Relaxed structures: P-6c2 BaTiSi3O9(0001) on P-3m1 BaMg2Sb2(0001)

4 cells of BaTiSi3O9(0001) on 7 of BaMg2Sb2(0001), with [1-210] along [5-4-10]; the film is strained by −4.7% and −4.7% in the plane and +4.1% along its normal. The learned potential PET-MAD placed the film on the substrate, for up to three pairs of terminations. DFT then relaxed up to 6 Å on each side of the interface, with the rest of the substrate held and the rest of the film rigid, and the same atoms of each slab alone.

The interface (37 Ba, 42 Mg, 144 O, 42 Sb, 48 Si and 16 Ti atoms), relaxed in r2SCAN+rVV10:
329
Lattice="-2.3879 12.4081 0 -9.5518 -8.2721 0 0 0 57.6" pbc="T T F"
Mg -9.556 -2.755 6.925
Mg -4.78 -2.755 6.925
Mg -7.168 1.381 6.925
Mg -2.392 1.381 6.925
Mg -9.556 5.517 6.925
Mg -4.78 5.517 6.925
Mg -2.392 9.653 6.925
Sb -9.554 -5.514 7.458
Sb -7.166 -1.378 7.458
Sb -2.39 -1.378 7.458
Sb -9.554 2.758 7.458
Sb -4.778 2.758 7.458
Sb -7.166 6.894 7.458
Sb -2.39 6.894 7.458
Ba -9.55 -8.269 9.762
Ba -7.162 -4.133 9.762
Ba -9.55 0.003 9.762
Ba -4.774 0.003 9.762
Ba -7.162 4.139 9.762
Ba -2.387 4.139 9.762
Ba -4.774 8.275 9.762
Sb -9.552 -2.757 11.945
Sb -4.776 -2.757 11.945
Sb -7.164 1.379 11.945
Sb -2.388 1.379 11.945
Sb -9.552 5.515 11.945
Sb -4.776 5.515 11.945
Sb -2.388 9.651 11.945
Mg -9.552 -5.515 12.822
Mg -7.164 -1.379 12.822
Mg -2.388 -1.379 12.822
Mg -9.552 2.757 12.822
Mg -4.776 2.757 12.822
Mg -7.164 6.893 12.822
Mg -2.388 6.893 12.822
Mg -9.552 -2.757 14.841
Mg -4.776 -2.757 14.841
Mg -7.164 1.379 14.841
Mg -2.388 1.379 14.841
Mg -9.552 5.515 14.841
Mg -4.776 5.515 14.841
Mg -2.388 9.651 14.841
Sb -9.552 -5.515 15.718
Sb -7.164 -1.379 15.718
Sb -2.388 -1.379 15.718
Sb -9.552 2.757 15.718
Sb -4.776 2.757 15.718
Sb -7.164 6.893 15.718
Sb -2.388 6.893 15.718
Ba -7.164 -4.136 17.906
Ba -9.552 0 17.906
Ba -4.776 0 17.906
Ba 0 0 17.906
Ba -7.164 4.136 17.906
Ba -2.388 4.136 17.906
Ba -4.776 8.272 17.906
Sb -9.552 -2.757 20.094
Sb -4.776 -2.757 20.094
Sb -7.164 1.379 20.094
Sb -2.388 1.379 20.094
Sb -9.552 5.515 20.094
Sb -4.776 5.515 20.094
Sb -2.388 9.651 20.094
Mg -9.552 -5.515 20.971
Mg -7.164 -1.379 20.971
Mg -2.388 -1.379 20.971
Mg -9.552 2.757 20.971
Mg -4.776 2.757 20.971
Mg -7.164 6.893 20.971
Mg -2.388 6.893 20.971
Mg -9.552 -2.757 22.99
Mg -4.776 -2.757 22.99
Mg -7.164 1.379 22.99
Mg -2.388 1.379 22.99
Mg -9.552 5.515 22.99
Mg -4.776 5.515 22.99
Mg -2.388 9.651 22.99
Sb -9.552 -5.515 23.867
Sb -7.164 -1.379 23.867
Sb -2.388 -1.379 23.867
Sb -9.552 2.757 23.867
Sb -4.776 2.757 23.867
Sb -7.164 6.893 23.867
Sb -2.388 6.893 23.867
Ba -4.72 -0.058 26.024
Ba -9.548 -0.008 26.002
Ba -7.278 4.165 25.981
Ba -7.182 -4.142 26.093
Ba -0.063 -0.012 26.09
Ba -2.252 4.137 26.082
Ba -4.81 8.273 26.119
Sb -7.004 1.436 27.955
Sb -2.403 9.619 28.144
Sb -9.515 -2.656 28.186
Sb -4.831 -2.761 28.285
Sb -9.693 5.264 28.267
Mg -4.753 2.834 28.592
Sb -2.317 1.508 28.735
Mg -2.395 -1.391 28.917
Mg -9.426 2.427 28.924
Mg -7.614 6.843 29.09
Mg -2.338 6.975 29.135
Mg -7.168 -1.108 29.167
Mg -9.292 -5.309 29.321
Sb -4.896 5.501 29.462
O -5.851 -5.026 30.819
O -2.388 -1.67 30.837
O -9.133 2.022 30.802
O -7.763 -0.435 30.939
O -8.608 -4.801 31.084
O -2.244 6.7 31.07
Ba -9.395 -2.344 31.742
Ba -6.066 8.342 31.695
Ti -8.255 0.958 31.943
Ba -4.667 2.198 32.023
Ba -10.297 3.923 31.96
Ti -7.108 -4.907 32.065
Ti -3.347 5.799 32.07
Ti -2.23 -0.89 32.342
O -7.289 -3.296 33.051
O -9.381 0.047 33.124
O -2.682 0.787 33.08
O -6.585 0.855 33.08
O -4.538 4.469 33.106
O -1.983 5.027 33.124
O -8.49 2.628 33.243
O -3.993 7.13 33.186
O -3.006 11.174 33.15
O -7.944 -6.182 33.274
O -3.329 -1.937 33.333
O -7.853 7.181 33.308
O -9.659 -4.44 34.381
Si -8.878 -5.87 34.533
Si -6.853 -2.816 34.524
Si -6.456 0.124 34.505
Si -10.089 0.337 34.535
O -0.479 1.243 34.464
Si -2.088 1.338 34.51
O -2.583 2.878 34.498
O -6.3 3.291 34.547
Si -1.681 4.24 34.503
Si -5.261 4.552 34.543
O -8.424 4.871 34.524
O -7.309 -1.257 34.571
O -4.863 -0.244 34.603
O -10.791 1.811 34.571
Si -7.939 3.315 34.565
Si -7.632 6.293 34.591
O -1.706 7.477 34.558
Si -3.315 7.585 34.588
Si -2.805 10.452 34.603
O -5.239 -2.883 34.692
Si -4.17 -1.691 34.698
O -6.045 5.952 34.695
O -3.738 9.143 34.693
O -7.46 -3.485 35.847
O -9.279 0.186 35.907
O -2.63 0.692 35.87
O -6.711 0.907 35.886
O -4.428 4.328 35.906
O -1.877 5.005 35.898
O -3.816 6.913 35.944
O -3.092 11.298 35.919
O -8.188 -6.01 35.976
O -3.331 -1.875 36.031
O -8.515 2.807 35.986
O -7.914 7.01 36.012
Ti -6.982 -4.917 37.091
Ba -9.372 -2.159 37.098
Ti -2.207 -0.781 37.091
Ti -8.177 1.287 37.091
Ba -4.596 1.977 37.098
Ba -10.566 4.045 37.098
Ti -3.401 5.423 37.091
Ba -5.791 8.181 37.098
O -8.405 -4.331 38.253
O -5.765 -3.98 38.255
O -7.975 -0.236 38.253
O -3.629 -0.195 38.253
O -0.989 0.156 38.255
O -9.599 1.873 38.253
O -6.959 2.224 38.255
O -3.199 3.9 38.253
O -9.169 5.968 38.253
O -4.823 6.009 38.253
O -2.183 6.36 38.255
O -4.393 10.104 38.253
O -9.258 -6.411 39.637
Si -9.065 -4.799 39.638
Si -5.842 -3.172 39.638
O -4.483 -2.275 39.637
O -7.141 -2.2 39.638
Si -4.289 -0.663 39.638
Si -7.238 -0.574 39.638
O -10.453 -0.207 39.637
O -5.746 0.065 39.636
Si -1.066 0.964 39.638
Si -10.259 1.405 39.638
O -2.366 1.936 39.638
Si -7.036 3.032 39.638
Si -2.462 3.562 39.638
O -5.677 3.929 39.637
O -8.335 4.004 39.638
O -0.97 4.202 39.636
Si -5.483 5.541 39.638
Si -8.432 5.63 39.638
O -6.94 6.27 39.636
Si -2.26 7.168 39.638
O -3.559 8.14 39.638
Si -3.656 9.766 39.638
O -2.164 10.406 39.636
O -8.406 -4.329 41.023
O -5.765 -3.978 41.022
O -7.976 -0.236 41.021
O -3.63 -0.193 41.023
O -0.989 0.158 41.022
O -9.6 1.875 41.023
O -6.959 2.226 41.022
O -3.2 3.901 41.021
O -9.17 5.968 41.021
O -4.824 6.011 41.023
O -2.183 6.362 41.022
O -4.394 10.104 41.021
Ti -6.984 -4.916 42.184
Ba -9.372 -2.156 42.184
Ti -2.208 -0.78 42.184
Ti -8.178 1.288 42.184
Ba -4.596 1.98 42.184
Ba -10.566 4.048 42.184
Ti -3.402 5.424 42.184
Ba -5.79 8.184 42.184
O -8.089 -5.986 43.343
O -7.357 -3.421 43.342
O -3.314 -1.85 43.343
O -9.284 0.218 43.343
O -2.582 0.715 43.342
O -6.695 0.864 43.341
O -8.551 2.783 43.342
O -4.508 4.354 43.343
O -1.919 5 43.341
O -3.775 6.919 43.342
O -7.889 7.068 43.341
O -3.113 11.204 43.341
Si -8.874 -5.803 44.729
O -9.648 -4.377 44.729
O -5.184 -2.879 44.726
Si -6.805 -2.835 44.728
Si -4.098 -1.667 44.729
O -7.311 -1.29 44.729
O -4.872 -0.241 44.729
Si -6.463 0.093 44.727
Si -10.068 0.401 44.729
Si -2.029 1.301 44.728
O -0.408 1.257 44.726
O -10.841 1.827 44.729
O -2.535 2.846 44.729
O -6.378 3.325 44.726
Si -7.999 3.369 44.728
Si -1.688 4.229 44.727
Si -5.293 4.537 44.729
O -8.505 4.914 44.729
O -6.066 5.963 44.729
Si -7.657 6.297 44.727
Si -3.223 7.506 44.728
O -1.602 7.461 44.726
O -3.729 9.05 44.729
Si -2.882 10.433 44.727
O -8.011 -6.098 46.049
O -9.205 0.106 46.049
O -2.677 0.66 46.037
O -3.87 6.864 46.037
O -7.406 -3.42 46.123
O -3.275 -1.929 46.095
O -6.627 0.962 46.077
O -8.6 2.784 46.123
O -4.469 4.275 46.095
O -1.923 5.082 46.085
O -7.821 7.166 46.077
O -3.117 11.286 46.085
Ti -6.997 -4.99 47.106
Ti -8.191 1.214 47.106
Ti -2.256 -0.769 47.274
Ti -3.45 5.436 47.274
Ba -4.357 2.032 47.485
Ba -5.551 8.236 47.485
Ba -9.532 -2.304 47.645
Ba -10.726 3.9 47.645
O -7.67 -0.339 48.193
O -8.864 5.865 48.193
O -8.472 -4.786 48.285
O -4.091 -0.671 48.256
O -9.666 1.418 48.285
O -5.285 5.533 48.256
O -1.813 0.659 48.407
O -3.007 6.864 48.407
O -5.842 -3.799 48.55
O -7.036 2.405 48.55
O -2.556 4.179 48.486
O -3.75 10.383 48.486
Si -5.949 -2.706 49.636
Si -7.143 3.498 49.636
Si -8.837 -5.37 49.762
Si -4.362 -0.49 49.83
Si -7.354 -0.273 49.757
Si -10.031 0.834 49.762
Si -5.556 5.715 49.83
Si -8.548 5.931 49.757
O -9.55 -6.814 49.889
O -10.744 -0.61 49.889
Si -1.678 0.876 50.048
Si -1.92 4.077 50.026
Si -2.872 7.08 50.048
Si -3.114 10.281 50.026
O -7.292 -1.955 50.073
O -5.847 0.226 50.102
O -8.486 4.249 50.073
O -7.041 6.43 50.102
O -9.806 -4.153 50.24
O -11 2.051 50.24
O -4.653 -2.096 50.328
O -5.847 4.108 50.328
O -2.227 2.515 50.449
O -3.42 8.719 50.449
O -7.33 -5.617 50.501
O -8.524 0.588 50.501
O -1.098 -0.666 50.641
O -3.277 0.376 50.568
O -2.292 5.538 50.641
O -4.471 6.58 50.568

The strained slab of P-6c2 BaTiSi3O9(0001) alone (16 Ba, 144 O, 48 Si and 16 Ti atoms), relaxed in r2SCAN+rVV10:
224
Lattice="-2.3879 12.4081 0 -9.5518 -8.2721 0 0 0 33.6" pbc="T T F"
O -1.538 -0.52 6.859
O -2.727 5.686 6.86
O -8.658 -4.513 7.022
O -9.851 1.691 7.022
O -7.139 0.876 7.156
O -8.334 7.081 7.155
Ba -9.441 -2.262 7.424
Ba -10.634 3.941 7.425
Ti -7.362 -4.938 8.119
Ti -8.556 1.266 8.119
Ba -5.182 1.727 8.359
Ba -6.377 7.932 8.359
Ti -2.005 -0.705 8.452
Ti -3.197 5.5 8.452
O -7.401 -3.199 9.008
O -8.594 3.005 9.008
O -3.366 -1.85 9.091
O -4.559 4.355 9.09
O -8.256 -6.341 9.17
O -9.45 -0.137 9.17
O -2.61 0.85 9.279
O -3.804 7.055 9.279
O -1.66 5.081 9.358
O -2.854 11.285 9.357
O -6.003 -5.132 9.833
O -7.198 1.073 9.834
O -5.008 -0.232 10.402
O -6.202 5.972 10.401
Si -6.79 -2.967 10.493
O -5.143 -2.892 10.51
Si -4.142 -1.622 10.529
Si -7.982 3.236 10.493
O -6.336 3.312 10.509
Si -5.336 4.583 10.528
Si -8.828 -5.991 10.628
Si -10.022 0.213 10.628
O -9.526 -4.508 10.696
Si -2.067 1.376 10.721
O -10.72 1.696 10.696
O -2.501 2.935 10.673
Si -1.516 4.223 10.728
Si -3.261 7.581 10.721
O -3.695 9.139 10.673
Si -2.71 10.427 10.728
O -7.291 -1.433 10.797
O -8.484 4.77 10.796
Si -6.61 0.016 10.859
O -0.477 1.212 10.862
Si -7.803 6.22 10.859
O -1.671 7.416 10.862
O -7.274 -3.609 11.901
O -3.323 -1.77 11.905
O -8.467 2.595 11.901
O -4.516 4.434 11.904
O -7.952 -6.11 11.969
O -9.146 0.094 11.969
O -2.679 0.722 12.04
O -3.872 6.926 12.04
O -1.863 4.989 12.087
O -3.057 11.194 12.087
O -6.542 0.625 12.338
O -7.736 6.829 12.337
Ti -6.983 -4.925 13.194
Ba -9.373 -2.167 13.201
Ti -2.207 -0.789 13.194
Ti -8.177 1.279 13.194
Ba -4.597 1.97 13.201
Ba -10.567 4.038 13.201
Ti -3.401 5.415 13.194
Ba -5.791 8.174 13.201
O -8.405 -4.339 14.356
O -5.765 -3.988 14.358
O -7.975 -0.244 14.356
O -3.629 -0.203 14.356
O -0.989 0.148 14.358
O -9.599 1.865 14.356
O -6.959 2.216 14.358
O -3.2 3.892 14.356
O -9.169 5.96 14.356
O -4.823 6.001 14.356
O -2.183 6.352 14.358
O -4.394 10.097 14.356
O -9.259 -6.419 15.74
Si -9.065 -4.807 15.741
Si -5.842 -3.18 15.741
O -4.483 -2.283 15.74
O -7.142 -2.208 15.741
Si -4.289 -0.67 15.741
Si -7.239 -0.582 15.741
O -10.453 -0.215 15.74
O -5.746 0.058 15.739
Si -1.066 0.956 15.741
Si -10.259 1.398 15.741
O -2.366 1.928 15.741
Si -7.036 3.024 15.741
Si -2.463 3.554 15.741
O -5.677 3.921 15.74
O -8.336 3.996 15.741
O -0.97 4.194 15.739
Si -5.483 5.534 15.741
Si -8.433 5.622 15.741
O -6.94 6.262 15.739
Si -2.26 7.16 15.741
O -3.56 8.132 15.741
Si -3.657 9.758 15.741
O -2.164 10.398 15.739
O -8.407 -4.337 17.126
O -5.765 -3.986 17.125
O -7.976 -0.243 17.124
O -3.631 -0.201 17.126
O -0.989 0.15 17.125
O -9.601 1.867 17.126
O -6.959 2.218 17.125
O -3.201 3.893 17.124
O -9.17 5.961 17.124
O -4.825 6.003 17.126
O -2.183 6.354 17.125
O -4.394 10.097 17.124
Ti -6.985 -4.924 18.287
Ba -9.373 -2.164 18.287
Ti -2.209 -0.788 18.287
Ti -8.179 1.28 18.287
Ba -4.597 1.972 18.287
Ba -10.566 4.04 18.287
Ti -3.403 5.416 18.287
Ba -5.791 8.176 18.287
O -8.09 -5.994 19.446
O -7.358 -3.429 19.445
O -3.314 -1.858 19.446
O -9.284 0.21 19.446
O -2.582 0.707 19.445
O -6.695 0.856 19.444
O -8.552 2.775 19.445
O -4.508 4.346 19.446
O -1.919 4.992 19.444
O -3.776 6.911 19.445
O -7.889 7.06 19.444
O -3.113 11.196 19.444
Si -8.875 -5.811 20.832
O -9.648 -4.385 20.832
O -5.184 -2.887 20.829
Si -6.806 -2.842 20.831
Si -4.099 -1.675 20.832
O -7.312 -1.297 20.832
O -4.872 -0.249 20.832
Si -6.464 0.085 20.83
Si -10.069 0.393 20.832
O -0.408 1.249 20.829
Si -2.03 1.294 20.831
O -10.842 1.819 20.832
O -2.536 2.839 20.832
O -6.378 3.317 20.829
Si -7.999 3.362 20.831
Si -1.688 4.221 20.83
Si -5.293 4.529 20.832
O -8.506 4.907 20.832
O -6.066 5.955 20.832
Si -7.658 6.289 20.83
Si -3.224 7.498 20.831
O -1.602 7.453 20.829
O -3.73 9.043 20.832
Si -2.882 10.425 20.83
O -2.677 0.653 22.14
O -3.871 6.857 22.14
O -8.011 -6.106 22.152
O -7.406 -3.428 22.226
O -3.276 -1.937 22.198
O -9.205 0.098 22.152
O -6.627 0.954 22.18
O -8.6 2.776 22.226
O -4.47 4.267 22.198
O -1.924 5.074 22.188
O -7.821 7.158 22.18
O -3.118 11.278 22.188
Ti -6.997 -4.998 23.209
Ti -8.191 1.206 23.209
Ti -2.256 -0.776 23.377
Ti -3.45 5.428 23.377
Ba -4.358 2.024 23.587
Ba -5.552 8.228 23.587
Ba -9.532 -2.312 23.748
Ba -10.726 3.893 23.748
O -7.671 -0.346 24.296
O -8.865 5.858 24.296
O -8.473 -4.794 24.389
O -4.091 -0.679 24.359
O -9.667 1.41 24.389
O -5.285 5.525 24.359
O -1.813 0.652 24.51
O -3.007 6.856 24.51
O -2.557 4.171 24.589
O -3.751 10.376 24.589
O -5.842 -3.806 24.653
O -7.036 2.398 24.653
Si -5.95 -2.713 25.739
Si -7.144 3.49 25.739
Si -8.838 -5.378 25.865
Si -4.363 -0.497 25.933
Si -7.355 -0.281 25.86
Si -10.032 0.826 25.865
Si -5.557 5.707 25.933
Si -8.549 5.923 25.86
O -9.55 -6.822 25.992
O -10.744 -0.618 25.992
Si -1.921 4.069 26.13
Si -3.115 10.273 26.13
O -7.292 -1.963 26.176
O -5.847 0.218 26.205
Si -1.678 0.868 26.151
O -8.486 4.241 26.176
O -7.041 6.423 26.205
Si -2.872 7.072 26.151
O -9.806 -4.161 26.343
O -11 2.043 26.343
O -4.653 -2.104 26.431
O -5.847 4.1 26.431
O -7.33 -5.624 26.604
O -8.524 0.58 26.604
O -2.227 2.507 26.552
O -3.421 8.711 26.552
O -1.099 -0.674 26.744
O -3.277 0.368 26.672
O -2.293 5.53 26.744
O -4.471 6.572 26.672

The interface (37 Ba, 42 Mg, 144 O, 42 Sb, 48 Si and 16 Ti atoms), relaxed in r2SCAN+rVV10:
329
Lattice="-2.3879 12.4081 0 -9.5518 -8.2721 0 0 0 57.6" pbc="T T F"
Mg -9.556 -2.755 6.779
Mg -4.78 -2.755 6.779
Mg -7.168 1.381 6.779
Mg -2.392 1.381 6.779
Mg -9.556 5.517 6.779
Mg -4.78 5.517 6.779
Mg -2.392 9.653 6.779
Sb -9.554 -5.514 7.312
Sb -7.166 -1.378 7.312
Sb -2.39 -1.378 7.312
Sb -9.554 2.758 7.312
Sb -4.778 2.758 7.312
Sb -7.166 6.894 7.312
Sb -2.39 6.894 7.312
Ba -9.55 -8.269 9.617
Ba -7.162 -4.133 9.617
Ba -9.55 0.003 9.617
Ba -4.774 0.003 9.617
Ba -7.162 4.139 9.617
Ba -2.387 4.139 9.617
Ba -4.774 8.275 9.617
Sb -9.552 -2.757 11.799
Sb -4.776 -2.757 11.799
Sb -7.164 1.379 11.799
Sb -2.388 1.379 11.799
Sb -9.552 5.515 11.799
Sb -4.776 5.515 11.799
Sb -2.388 9.651 11.799
Mg -9.552 -5.515 12.677
Mg -7.164 -1.379 12.677
Mg -2.388 -1.379 12.677
Mg -9.552 2.757 12.677
Mg -4.776 2.757 12.677
Mg -7.164 6.893 12.677
Mg -2.388 6.893 12.677
Mg -9.552 -2.757 14.695
Mg -4.776 -2.757 14.695
Mg -7.164 1.379 14.695
Mg -2.388 1.379 14.695
Mg -9.552 5.515 14.695
Mg -4.776 5.515 14.695
Mg -2.388 9.651 14.695
Sb -9.552 -5.515 15.572
Sb -7.164 -1.379 15.572
Sb -2.388 -1.379 15.572
Sb -9.552 2.757 15.572
Sb -4.776 2.757 15.572
Sb -7.164 6.893 15.572
Sb -2.388 6.893 15.572
Ba -7.164 -4.136 17.76
Ba -9.552 0 17.76
Ba -4.776 0 17.76
Ba 0 0 17.76
Ba -7.164 4.136 17.76
Ba -2.388 4.136 17.76
Ba -4.776 8.272 17.76
Sb -9.552 -2.757 19.948
Sb -4.776 -2.757 19.948
Sb -7.164 1.379 19.948
Sb -2.388 1.379 19.948
Sb -9.552 5.515 19.948
Sb -4.776 5.515 19.948
Sb -2.388 9.651 19.948
Mg -9.552 -5.515 20.826
Mg -7.164 -1.379 20.826
Mg -2.388 -1.379 20.826
Mg -9.552 2.757 20.826
Mg -4.776 2.757 20.826
Mg -7.164 6.893 20.826
Mg -2.388 6.893 20.826
Mg -9.552 -2.757 22.844
Mg -4.776 -2.757 22.844
Mg -7.164 1.379 22.844
Mg -2.388 1.379 22.844
Mg -9.552 5.515 22.844
Mg -4.776 5.515 22.844
Mg -2.388 9.651 22.844
Sb -9.552 -5.515 23.721
Sb -7.164 -1.379 23.721
Sb -2.388 -1.379 23.721
Sb -9.552 2.757 23.721
Sb -4.776 2.757 23.721
Sb -7.164 6.893 23.721
Sb -2.388 6.893 23.721
Ba -9.518 -0.013 25.777
Ba -4.713 -0.026 25.93
Ba -0.016 0.068 25.942
Ba -7.144 4.101 25.885
Ba -2.382 4.126 25.94
Ba -4.788 8.344 25.865
Ba -7.169 -4.039 25.958
Sb -2.284 9.68 27.639
Sb -7.196 1.387 27.787
Sb -9.616 -2.626 28.002
Sb -4.736 -2.723 28.12
Sb -2.35 1.384 28.134
Sb -4.61 5.329 28.726
Mg -7.306 -1.268 28.816
Mg -9.691 -5.247 28.908
Mg -4.89 2.402 28.943
Mg -2.388 7.184 28.873
Mg -2.063 -1.5 29.017
Sb -9.704 5.413 28.983
Mg -7.165 7.003 29.051
Mg -9.583 2.362 29.23
O -3.815 9.886 30.562
O -7.749 -0.381 30.815
O -10.547 1.195 30.921
O -8.325 1.976 30.925
O -5.654 3.052 30.926
O -2.691 7.602 31.011
O -2.661 -0.411 31.099
O -1.711 4.997 31.137
O -7.759 7.062 31.108
O -9.346 -5.119 31.151
O -6.709 -2.676 31.156
Si -8.381 -6.527 31.331
Si -4.662 4.413 31.274
O -9.552 -7.73 31.4
Si -2.62 9.309 31.405
O -4.165 -3.157 31.51
Si -9.137 0.443 31.54
O -5.044 -0.704 31.648
O -2.111 2.188 31.649
Si -5.652 -3.799 31.736
Si -6.625 -1.127 31.736
Si -7.117 2.746 31.683
O -5.595 5.708 31.703
Si -3.644 -1.595 31.775
Si -1.581 0.626 31.803
Si -1.786 6.503 31.84
O -9.85 -1.132 31.89
Si -1.247 3.583 31.859
O -7.771 4.26 31.861
Si -7.181 5.761 32.024
O -3.879 4.043 32.678
O -7.582 -6.484 32.757
O -2.738 9.849 32.955
O -9.044 0.874 33.11
O -6.72 1.999 33.051
O -6.275 -4.016 33.201
O -2.569 6.38 33.247
O -3.109 -1.889 33.263
O -7.01 -0.855 33.257
O -1.643 0.295 33.375
O -1.143 3.966 33.41
O -7.199 6.194 33.542
Ba -10.124 3.297 33.908
Ba -4.108 1.456 34.012
Ba -5.003 7.634 33.963
Ba -8.688 -2.744 34.222
Ti -1.664 -1.38 34.349
Ti -7.622 0.693 34.331
Ti -2.77 4.777 34.312
Ti -8.793 6.838 34.37
O -7.853 -4.938 35.421
O -2.711 3.231 35.447
O -4.252 5.373 35.392
O -3.008 -0.722 35.505
O -8.987 1.364 35.499
O -6.333 1.536 35.478
O -8.715 5.28 35.462
O -1.573 5.645 35.502
O -7.572 7.733 35.494
O -3.883 9.474 35.459
O -2.728 11.87 35.47
O -7.56 -0.788 35.57
O -8.693 -7.033 36.82
Si -8.505 -5.421 36.823
O -9.962 -4.7 36.823
Si -5.271 -3.797 36.823
O -3.917 -2.897 36.82
O -6.573 -2.828 36.823
Si -3.729 -1.285 36.823
Si -6.676 -1.205 36.821
O -9.887 -0.829 36.82
O -5.186 -0.564 36.823
Si -0.496 0.339 36.823
Si -9.699 0.783 36.823
O -1.797 1.308 36.823
O -11.156 1.504 36.823
Si -6.465 2.407 36.823
Si -1.9 2.931 36.821
O -5.111 3.307 36.82
O -7.767 3.376 36.823
Si -4.923 4.919 36.823
Si -7.87 4.999 36.821
O -6.38 5.64 36.823
Si -1.69 6.543 36.823
O -2.991 7.512 36.823
Si -3.094 9.135 36.821
O -7.844 -4.957 38.207
O -7.409 -0.865 38.206
O -3.068 -0.821 38.207
O -9.038 1.247 38.207
O -6.392 1.605 38.21
O -2.633 3.271 38.206
O -8.603 5.339 38.206
O -4.262 5.383 38.207
O -1.616 5.741 38.21
O -7.586 7.809 38.21
O -3.827 9.475 38.206
O -2.81 11.945 38.21
Ti -6.419 -5.543 39.367
Ba -8.807 -2.784 39.373
Ti -1.643 -1.407 39.367
Ti -7.613 0.661 39.367
Ba -4.032 1.352 39.373
Ba -10.002 3.42 39.373
Ti -2.837 4.797 39.367
Ba -5.226 7.556 39.373
O -6.795 -4.052 40.528
O -8.714 -0.41 40.53
O -2.019 0.084 40.528
O -6.135 0.244 40.529
O -7.989 2.152 40.528
O -3.938 3.726 40.53
O -1.359 4.38 40.529
O -9.908 5.794 40.53
O -3.213 6.288 40.528
O -7.328 6.448 40.529
O -5.132 9.93 40.53
O -2.553 10.584 40.529
O -9.391 -7.64 41.912
Si -8.309 -6.423 41.913
O -9.085 -4.998 41.913
Si -6.238 -3.465 41.913
O -4.615 -3.504 41.912
Si -3.533 -2.287 41.913
O -6.751 -1.919 41.912
O -10.585 -1.436 41.912
O -4.309 -0.862 41.913
Si -5.905 -0.534 41.913
Si -9.503 -0.219 41.913
Si -1.463 0.671 41.913
O -10.279 1.206 41.913
O -1.975 2.217 41.912
Si -7.432 2.739 41.913
O -5.809 2.7 41.912
Si -1.129 3.602 41.913
Si -4.727 3.917 41.913
O -7.945 4.285 41.912
O -5.503 5.342 41.913
Si -7.099 5.67 41.913
Si -2.656 6.875 41.913
O -3.169 8.421 41.912
Si -2.323 9.806 41.913
O -6.797 -4.05 43.298
O -8.716 -0.41 43.298
O -2.021 0.086 43.298
O -6.135 0.245 43.296
O -7.991 2.154 43.298
O -3.94 3.726 43.298
O -1.359 4.381 43.296
O -9.91 5.794 43.298
O -3.215 6.29 43.298
O -7.329 6.449 43.296
O -5.134 9.93 43.298
O -2.553 10.585 43.296
Ti -6.42 -5.541 44.46
Ba -8.81 -2.784 44.459
Ti -1.644 -1.405 44.46
Ti -7.614 0.663 44.46
Ba -4.034 1.352 44.459
Ba -10.004 3.42 44.459
Ti -2.838 4.799 44.46
Ba -5.228 7.556 44.459
O -2.422 3.079 45.314
O -8.391 5.147 45.314
O -7.417 -0.913 45.571
O -3.069 -0.722 45.618
O -9.038 1.346 45.618
O -3.836 9.427 45.571
O -7.68 -5.074 45.748
O -0.517 -0.441 45.748
O -6.487 1.627 45.748
O -4.098 5.266 45.748
O -1.528 5.579 45.694
O -7.498 7.647 45.694
O -3.879 -2.835 46.785
O -9.849 -0.767 46.785
Si -1.805 3.066 46.789
Si -7.775 5.134 46.789
O -9.824 -4.745 46.861
O -6.479 -2.961 46.941
Si -6.703 -1.368 46.925
Si -3.808 -1.237 46.933
Si -9.778 0.831 46.933
O -6.242 5.596 46.861
O -2.897 7.379 46.941
Si -3.121 8.972 46.925
Si -5.113 -3.866 47.027
O -5.286 -0.579 46.969
O -11.256 1.489 46.969
Si -1.531 6.474 47.027
O -8.693 -7.083 47.138
Si -0.544 0.387 47.126
Si -6.514 2.455 47.126
O -5.111 3.257 47.138
Si -8.379 -5.465 47.158
Si -4.797 4.875 47.158
O -1.794 1.445 47.253
O -7.764 3.513 47.253
O -2.765 3.8 47.818
O -8.735 5.868 47.818
O -7.517 -1.11 48.302
O -3.935 9.23 48.302
O -3.222 -0.781 48.381
O -9.192 1.287 48.381
O -1.271 5.877 48.495
O -7.24 7.945 48.495
O -8.062 -4.899 48.645
O -6.408 1.66 48.569
O -4.48 5.441 48.645
O -2.826 12 48.569
Ti -7.729 0.473 49.2
Ti -4.147 10.813 49.2
Ba -3.685 1.9 49.291
Ba -9.655 3.968 49.291
Ti -6.349 -5.18 49.54
Ti -2.767 5.16 49.54
Ba -8.72 -2.773 50.21
Ba -5.138 7.567 50.21
O -2.54 3.697 50.495
O -8.509 5.765 50.495
O -6.629 -3.864 50.665
O -3.047 6.476 50.665
O -7.972 0.059 50.795
O -4.391 10.399 50.795
